Relaxed structures from a DFT study of SiMe3(NHSiMe3) adsorbed on bare Ta(110)

They can include metastable forms and reference structures, such as a clean host or a free molecule. Learned potentials proposed many of the starting structures, and made any amorphous part.

A slab (C6H19NSi2Ta64), relaxed in r2SCAN+rVV10 with the first 32 atoms held:
92
Lattice="11.4097 0 0 -3.8032 10.7572 0 0 0 31" pbc="T T F"
Ta 0.951 1.345 5
Ta 3.803 1.345 5
Ta 6.656 1.345 5
Ta 9.508 1.345 5
Ta 0 4.034 5
Ta 2.852 4.034 5
Ta 5.705 4.034 5
Ta 8.557 4.034 5
Ta -0.951 6.723 5
Ta 1.902 6.723 5
Ta 4.754 6.723 5
Ta 7.606 6.723 5
Ta -1.902 9.412 5
Ta 0.951 9.412 5
Ta 3.803 9.412 5
Ta 6.656 9.412 5
Ta 0 0 7.329
Ta 2.852 0 7.329
Ta 5.705 0 7.329
Ta 8.557 0 7.329
Ta -0.951 2.689 7.329
Ta 1.902 2.689 7.329
Ta 4.754 2.689 7.329
Ta 7.606 2.689 7.329
Ta -1.902 5.379 7.329
Ta 0.951 5.379 7.329
Ta 3.803 5.379 7.329
Ta 6.656 5.379 7.329
Ta -2.852 8.068 7.329
Ta 0 8.068 7.329
Ta 2.852 8.068 7.329
Ta 5.705 8.068 7.329
Ta 9.509 1.343 9.645
Ta 0.954 1.352 9.635
Ta 3.797 1.353 9.644
Ta 0.006 4.031 9.64
Ta 8.549 4.034 9.644
Ta 7.606 6.726 9.634
Ta -1.901 9.416 9.643
Ta 0.956 9.406 9.649
Ta 3.813 9.411 9.633
Ta 6.654 9.411 9.634
Ta 6.647 1.345 9.652
Ta 2.855 4.046 9.688
Ta 5.696 4.036 9.661
Ta -0.944 6.719 9.653
Ta 1.902 6.705 9.659
Ta 4.747 6.708 9.698
Ta 2.892 8.026 11.831
Ta 2.852 0.009 11.887
Ta 11.404 0.006 11.877
Ta 7.66 2.643 11.868
Ta -0.936 2.692 11.887
Ta 1.9 2.707 11.868
Ta 4.756 2.684 11.883
Ta 0.94 5.352 11.948
Ta 6.646 5.395 11.876
Ta 9.49 5.369 11.854
Ta -0.051 8.125 11.872
Ta 5.711 8.076 11.872
Ta 8.538 8.079 11.875
Ta 1.904 10.734 11.885
Ta 4.764 10.741 11.894
Ta 3.806 5.347 12.297
H 1.012 6.741 13.992
H 7.31 4.923 14.136
H 0.439 4.993 14.13
H 4.33 2.522 14.573
H 4.158 6.469 14.599
N 3.871 5.483 14.681
C 0.825 5.886 14.669
H 6.05 2.388 14.944
H 6.848 6.451 14.933
C 6.867 5.366 15.047
C 5.103 2.801 15.302
H -0.003 6.188 15.318
H 1.971 3.051 15.491
Si 5.231 4.642 15.556
Si 2.345 5.472 15.659
H 7.598 5.131 15.83
H 4.848 2.286 16.232
C 2.051 3.758 16.323
H 2.534 7.8 16.402
H 1.083 3.76 16.832
C 2.451 6.841 16.924
H 2.794 3.378 17.021
C 5.199 4.995 17.401
H 1.521 6.873 17.496
H 5.42 6.043 17.617
H 3.277 6.768 17.627
H 6.017 4.403 17.825
H 4.291 4.717 17.933

A slab (C6H19NSi2Ta64), relaxed in r2SCAN+rVV10 with the first 32 atoms held:
92
Lattice="11.4097 0 0 -3.8032 10.7572 0 0 0 31" pbc="T T F"
Ta 0.951 1.345 5
Ta 3.803 1.345 5
Ta 6.656 1.345 5
Ta 9.508 1.345 5
Ta 0 4.034 5
Ta 2.852 4.034 5
Ta 5.705 4.034 5
Ta 8.557 4.034 5
Ta -0.951 6.723 5
Ta 1.902 6.723 5
Ta 4.754 6.723 5
Ta 7.606 6.723 5
Ta -1.902 9.412 5
Ta 0.951 9.412 5
Ta 3.803 9.412 5
Ta 6.656 9.412 5
Ta 0 0 7.329
Ta 2.852 0 7.329
Ta 5.705 0 7.329
Ta 8.557 0 7.329
Ta -0.951 2.689 7.329
Ta 1.902 2.689 7.329
Ta 4.754 2.689 7.329
Ta 7.606 2.689 7.329
Ta -1.902 5.379 7.329
Ta 0.951 5.379 7.329
Ta 3.803 5.379 7.329
Ta 6.656 5.379 7.329
Ta -2.852 8.068 7.329
Ta 0 8.068 7.329
Ta 2.852 8.068 7.329
Ta 5.705 8.068 7.329
Ta 0.952 1.347 9.634
Ta 3.793 1.346 9.633
Ta 9.508 1.342 9.643
Ta 6.651 1.351 9.65
Ta 0 4.032 9.634
Ta -0.943 6.723 9.645
Ta 7.601 6.727 9.64
Ta -1.903 9.414 9.645
Ta 3.809 9.405 9.643
Ta 6.652 9.406 9.635
Ta 2.859 4.05 9.698
Ta 8.551 4.038 9.654
Ta 5.705 4.053 9.659
Ta 1.91 6.721 9.662
Ta 4.752 6.711 9.689
Ta 0.96 9.412 9.652
Ta 4.714 2.731 11.831
Ta 2.843 0.016 11.894
Ta 5.702 0.023 11.885
Ta 7.659 2.633 11.873
Ta -0.931 2.68 11.875
Ta 1.896 2.682 11.871
Ta -1.885 5.388 11.854
Ta 0.96 5.363 11.878
Ta 6.665 5.407 11.945
Ta -0.053 8.115 11.868
Ta 2.852 8.073 11.881
Ta 5.707 8.051 11.868
Ta 8.542 8.066 11.888
Ta 4.754 10.748 11.887
Ta -3.797 10.752 11.877
Ta 3.8 5.41 12.297
H 6.591 4 13.985
H 7.165 5.747 14.132
H 0.306 5.869 14.128
H 3.438 4.285 14.591
H 3.297 8.234 14.591
C 6.78 4.851 14.667
N 3.734 5.269 14.679
H 0.746 4.328 14.917
C 0.739 5.413 15.038
H 1.582 8.383 14.974
H 7.607 4.545 15.314
C 2.527 7.957 15.323
H 5.657 7.677 15.528
Si 2.381 6.115 15.559
Si 5.259 5.257 15.659
H 0.006 5.651 15.818
C 5.564 6.959 16.35
H 2.793 8.46 16.256
H 5.058 2.919 16.361
C 5.138 3.868 16.901
H 6.528 6.94 16.866
H 4.819 7.336 17.048
C 2.404 5.738 17.4
H 6.063 3.824 17.482
H 4.306 3.932 17.597
H 2.168 4.691 17.599
H 1.594 6.336 17.831
H 3.315 5.994 17.937

A slab (C6H19NSi2Ta64), relaxed in r2SCAN+rVV10 with the first 32 atoms held:
92
Lattice="11.4097 0 0 -3.8032 10.7572 0 0 0 31" pbc="T T F"
Ta 0.951 1.345 5
Ta 3.803 1.345 5
Ta 6.656 1.345 5
Ta 9.508 1.345 5
Ta 0 4.034 5
Ta 2.852 4.034 5
Ta 5.705 4.034 5
Ta 8.557 4.034 5
Ta -0.951 6.723 5
Ta 1.902 6.723 5
Ta 4.754 6.723 5
Ta 7.606 6.723 5
Ta -1.902 9.412 5
Ta 0.951 9.412 5
Ta 3.803 9.412 5
Ta 6.656 9.412 5
Ta 0 0 7.329
Ta 2.852 0 7.329
Ta 5.705 0 7.329
Ta 8.557 0 7.329
Ta -0.951 2.689 7.329
Ta 1.902 2.689 7.329
Ta 4.754 2.689 7.329
Ta 7.606 2.689 7.329
Ta -1.902 5.379 7.329
Ta 0.951 5.379 7.329
Ta 3.803 5.379 7.329
Ta 6.656 5.379 7.329
Ta -2.852 8.068 7.329
Ta 0 8.068 7.329
Ta 2.852 8.068 7.329
Ta 5.705 8.068 7.329
Ta 9.51 1.349 9.646
Ta 0.958 1.35 9.635
Ta 3.805 1.351 9.644
Ta 6.649 1.352 9.648
Ta 0.012 4.027 9.641
Ta 8.548 4.043 9.649
Ta 1.911 6.723 9.649
Ta 7.599 6.727 9.638
Ta -1.904 9.412 9.641
Ta 0.952 9.405 9.648
Ta 3.806 9.414 9.641
Ta 6.652 9.406 9.64
Ta 2.869 4.044 9.688
Ta 5.69 4.031 9.663
Ta -0.948 6.716 9.651
Ta 4.746 6.712 9.693
Ta 2.854 0.011 11.867
Ta -0.935 2.691 11.895
Ta 1.911 2.702 11.86
Ta 7.656 2.668 11.868
Ta 0.972 5.384 11.855
Ta 6.631 5.372 11.85
Ta 9.507 5.377 11.896
Ta -2.852 8.067 11.883
Ta -0.061 8.081 11.882
Ta 2.851 8.069 11.874
Ta 5.696 8.062 11.878
Ta 1.907 10.752 11.852
Ta 4.767 10.755 11.88
Ta 7.605 10.756 11.872
Ta 4.736 2.662 11.998
Ta 3.821 5.411 12.302
H 5.735 2.717 14.048
H 3.951 2.226 14.127
H 2.401 8.664 14.147
H 2.71 5.156 14.618
C 4.839 2.58 14.692
N 3.703 5.422 14.693
H 6.099 7.244 14.779
H 5.277 8.799 14.791
H 1.354 7.488 14.975
C 2.279 8.063 15.064
H 5.091 1.74 15.347
C 5.388 7.857 15.339
H 6.786 4.922 15.478
Si 3.738 7.022 15.566
Si 4.477 4.113 15.676
H 2.127 8.816 15.847
C 6.116 4.714 16.319
H 5.843 8.094 16.306
H 2.353 3.158 16.447
H 6.57 3.903 16.895
C 3.252 3.523 16.957
H 6.088 5.599 16.953
C 3.44 6.807 17.411
H 3.679 2.669 17.489
H 2.433 6.441 17.621
H 2.945 4.259 17.695
H 3.51 7.813 17.836
H 4.155 6.182 17.945

A slab (C6H19NSi2Ta64), relaxed in r2SCAN+rVV10 with the first 32 atoms held:
92
Lattice="11.4097 0 0 -3.8032 10.7572 0 0 0 31" pbc="T T F"
Ta 0.951 1.345 5
Ta 3.803 1.345 5
Ta 6.656 1.345 5
Ta 9.508 1.345 5
Ta 0 4.034 5
Ta 2.852 4.034 5
Ta 5.705 4.034 5
Ta 8.557 4.034 5
Ta -0.951 6.723 5
Ta 1.902 6.723 5
Ta 4.754 6.723 5
Ta 7.606 6.723 5
Ta -1.902 9.412 5
Ta 0.951 9.412 5
Ta 3.803 9.412 5
Ta 6.656 9.412 5
Ta 0 0 7.329
Ta 2.852 0 7.329
Ta 5.705 0 7.329
Ta 8.557 0 7.329
Ta -0.951 2.689 7.329
Ta 1.902 2.689 7.329
Ta 4.754 2.689 7.329
Ta 7.606 2.689 7.329
Ta -1.902 5.379 7.329
Ta 0.951 5.379 7.329
Ta 3.803 5.379 7.329
Ta 6.656 5.379 7.329
Ta -2.852 8.068 7.329
Ta 0 8.068 7.329
Ta 2.852 8.068 7.329
Ta 5.705 8.068 7.329
Ta 3.804 1.344 9.648
Ta 6.654 1.346 9.643
Ta 9.506 1.343 9.648
Ta 5.704 4.033 9.646
Ta 1.899 6.724 9.645
Ta -1.901 9.413 9.646
Ta 0.949 9.412 9.64
Ta 3.801 9.413 9.648
Ta 0.948 1.348 9.653
Ta -0.003 4.036 9.652
Ta 2.846 4.036 9.651
Ta 8.566 4.042 9.67
Ta -0.955 6.712 9.666
Ta 4.758 6.721 9.651
Ta 7.609 6.721 9.655
Ta 6.659 9.407 9.652
Ta 5.695 0.004 11.875
Ta -0.944 2.678 11.87
Ta 1.923 2.675 11.89
Ta 4.754 2.689 11.895
Ta 7.604 2.703 11.866
Ta 0.954 5.375 11.877
Ta 3.801 5.378 11.889
Ta 6.627 5.387 11.875
Ta -0.001 8.061 11.862
Ta 2.848 8.069 11.885
Ta 5.682 8.08 11.892
Ta 8.544 8.083 11.876
Ta -3.796 10.745 11.887
Ta -0.946 10.756 11.894
Ta 4.751 10.755 11.884
Ta -1.898 5.372 12.067
H 8.533 5.846 14
H -1.462 4.711 14.394
H 7.884 0.391 14.592
H 10.61 1.948 14.807
C 9.278 5.505 14.766
H -1.54 6.373 15.063
H 6.023 5.561 15.21
H 7.031 2.925 15.405
C 7.981 0.248 15.677
H 4.77 10.101 15.835
C 10.551 1.919 15.903
N 7.861 3.138 15.948
H 6.975 0.065 16.063
C 6.592 5.78 16.121
H 6.78 6.857 16.131
H -0.245 1.076 16.232
Si 8.183 4.815 16.165
H -0.39 2.832 16.28
Si 8.774 1.744 16.458
H 5.953 5.537 16.973
H -1.337 4.567 17.776
C 9.119 5.099 17.753
H -2.074 6.163 17.87
C 8.745 1.544 18.318
H 9.241 0.613 18.604
H 8.534 4.778 18.617
H 7.719 1.505 18.692
H 9.258 2.359 18.831

The free adsorbate (C6H19NSi2), relaxed in r2SCAN+rVV10:
28
C6H19NSi2
Si 1.53 -0.357 -0.202
C 1.468 -2.201 -0.513
H 1.344 -2.415 -1.577
H 2.385 -2.692 -0.177
H 0.632 -2.665 0.015
C 2.974 0.376 -1.135
H 2.862 0.236 -2.213
H 3.913 -0.098 -0.841
H 3.069 1.448 -0.944
C 1.743 -0.075 1.636
H 0.896 -0.46 2.209
H 1.84 0.989 1.863
H 2.638 -0.581 2.005
C -1.947 -1.143 0.655
Si -1.498 0.517 -0.08
C -1.611 1.813 1.266
C -2.686 0.959 -1.453
N 0.093 0.434 -0.76
H -1.949 -1.925 -0.107
H -2.942 -1.108 1.104
H -1.249 -1.446 1.439
H -0.922 1.594 2.085
H -1.357 2.803 0.88
H -2.619 1.868 1.686
H -3.708 1.051 -1.076
H -2.687 0.2 -2.238
H -2.424 1.916 -1.913
H 0.212 0.96 -1.614

A slab (C6H19NSi2Ta64), relaxed in rev-vdW-DF2 with the first 32 atoms held:
92
Lattice="11.4314 0 0 -3.8105 10.7776 0 0 0 31.0589" pbc="T T F"
Ta 0.953 1.348 5.009
Ta 3.81 1.348 5.009
Ta 6.669 1.348 5.009
Ta 9.526 1.348 5.009
Ta 0 4.042 5.009
Ta 2.857 4.042 5.009
Ta 5.716 4.042 5.009
Ta 8.573 4.042 5.009
Ta -0.953 6.736 5.009
Ta 1.906 6.736 5.009
Ta 4.763 6.736 5.009
Ta 7.621 6.736 5.009
Ta -1.906 9.43 5.009
Ta 0.953 9.43 5.009
Ta 3.81 9.43 5.009
Ta 6.669 9.43 5.009
Ta 0 0 7.343
Ta 2.857 0 7.343
Ta 5.716 0 7.343
Ta 8.573 0 7.343
Ta -0.953 2.694 7.343
Ta 1.906 2.694 7.343
Ta 4.763 2.694 7.343
Ta 7.621 2.694 7.343
Ta -1.906 5.389 7.343
Ta 0.953 5.389 7.343
Ta 3.81 5.389 7.343
Ta 6.669 5.389 7.343
Ta -2.857 8.083 7.343
Ta 0 8.083 7.343
Ta 2.857 8.083 7.343
Ta 5.716 8.083 7.343
Ta 6.66 1.349 9.671
Ta 9.528 1.345 9.665
Ta 0.957 1.353 9.656
Ta 3.807 1.354 9.662
Ta 0.007 4.037 9.658
Ta 5.703 4.045 9.68
Ta 8.564 4.044 9.665
Ta 2.865 4.056 9.709
Ta -0.945 6.732 9.671
Ta 1.913 6.722 9.679
Ta 4.754 6.718 9.713
Ta 7.617 6.739 9.653
Ta -1.906 9.434 9.663
Ta 0.959 9.426 9.668
Ta 3.817 9.428 9.656
Ta 6.664 9.427 9.654
Ta 2.857 0.007 11.906
Ta 11.428 0.003 11.893
Ta -0.939 2.695 11.908
Ta 1.914 2.709 11.892
Ta 4.762 2.69 11.904
Ta 7.668 2.657 11.887
Ta 0.96 5.363 11.914
Ta 6.653 5.405 11.888
Ta 9.514 5.383 11.872
Ta -0.042 8.133 11.887
Ta 2.885 8.062 11.874
Ta 5.708 8.085 11.893
Ta 8.559 8.09 11.894
Ta 1.908 10.761 11.902
Ta 4.771 10.767 11.913
Ta 3.809 5.368 12.308
H 0.412 5.226 14.14
H 7.345 4.995 14.177
H 0.909 6.99 14.296
H 4.353 2.537 14.555
H 4.18 6.501 14.634
N 3.883 5.51 14.727
C 0.799 6.025 14.82
H 6.086 2.392 14.939
H 6.866 6.498 15.031
C 6.897 5.401 15.111
C 5.129 2.802 15.3
H 1.926 3.092 15.471
Si 5.254 4.649 15.593
H -0.015 6.148 15.557
Si 2.352 5.513 15.725
H 7.63 5.142 15.895
H 4.864 2.267 16.227
C 2.032 3.771 16.333
H 2.654 7.816 16.563
H 1.068 3.768 16.867
H 2.789 3.354 17.007
C 2.521 6.835 17.052
C 5.23 4.933 17.462
H 1.581 6.888 17.623
H 5.447 5.979 17.723
H 3.342 6.696 17.762
H 6.062 4.323 17.855
H 4.321 4.621 17.989

A slab (C6H19NSi2Ta64), relaxed in vdW-DF2 with the first 32 atoms held:
92
Lattice="11.7143 0 0 -3.9048 11.0444 0 0 0 31.8277" pbc="T T F"
Ta 0.976 1.381 5.133
Ta 3.905 1.381 5.133
Ta 6.834 1.381 5.133
Ta 9.762 1.381 5.133
Ta 0 4.142 5.133
Ta 2.928 4.142 5.133
Ta 5.857 4.142 5.133
Ta 8.786 4.142 5.133
Ta -0.976 6.902 5.133
Ta 1.953 6.902 5.133
Ta 4.881 6.902 5.133
Ta 7.809 6.902 5.133
Ta -1.953 9.663 5.133
Ta 0.976 9.663 5.133
Ta 3.905 9.663 5.133
Ta 6.834 9.663 5.133
Ta 0 0 7.525
Ta 2.928 0 7.525
Ta 5.857 0 7.525
Ta 8.786 0 7.525
Ta -0.976 2.761 7.525
Ta 1.953 2.761 7.525
Ta 4.881 2.761 7.525
Ta 7.809 2.761 7.525
Ta -1.953 5.523 7.525
Ta 0.976 5.523 7.525
Ta 3.905 5.523 7.525
Ta 6.834 5.523 7.525
Ta -2.928 8.283 7.525
Ta 0 8.283 7.525
Ta 2.928 8.283 7.525
Ta 5.857 8.283 7.525
Ta 0.976 1.381 9.907
Ta 3.904 1.38 9.908
Ta 6.833 1.38 9.908
Ta 9.761 1.38 9.907
Ta -0.001 4.142 9.907
Ta 2.928 4.141 9.908
Ta 5.857 4.142 9.907
Ta 8.786 4.141 9.907
Ta -0.976 6.904 9.907
Ta 1.953 6.904 9.905
Ta 4.881 6.904 9.907
Ta 7.809 6.903 9.906
Ta -1.953 9.665 9.907
Ta 0.976 9.665 9.907
Ta 3.905 9.664 9.907
Ta 6.833 9.664 9.906
Ta 0 0 12.192
Ta 8.786 -0.001 12.196
Ta 1.951 2.76 12.192
Ta 4.884 2.761 12.189
Ta 7.814 2.758 12.192
Ta 10.733 2.761 12.194
Ta -1.951 5.523 12.193
Ta 0.974 5.528 12.186
Ta 3.902 5.524 12.191
Ta 6.833 5.523 12.189
Ta -2.929 8.284 12.191
Ta 0 8.286 12.194
Ta 2.929 8.283 12.194
Ta 5.854 8.287 12.193
Ta -0.976 11.042 12.194
Ta 1.954 11.041 12.194
H 1.749 3.386 15.224
H 6.591 5.633 15.229
H 5.302 2.714 15.481
H 1.235 6.52 15.519
H 3.942 6.088 16.121
C 1.66 3.289 16.313
C 6.753 5.598 16.313
H 0.617 3.041 16.539
H 7.747 5.171 16.479
H 2.278 2.439 16.618
C 5.487 2.775 16.559
C 1.108 6.326 16.59
H 6.767 6.631 16.675
H 6.47 2.331 16.752
N 3.863 5.305 16.765
H 0.049 6.105 16.758
H 4.739 2.147 17.056
H 1.346 7.251 17.124
Si 5.41 4.572 17.165
Si 2.201 4.895 17.168
C 2.007 4.639 19.035
C 5.711 4.57 19.035
H 6.693 4.144 19.264
H 0.957 4.455 19.283
H 2.579 3.778 19.392
H 5.68 5.585 19.44
H 4.963 3.976 19.568
H 2.337 5.518 19.596
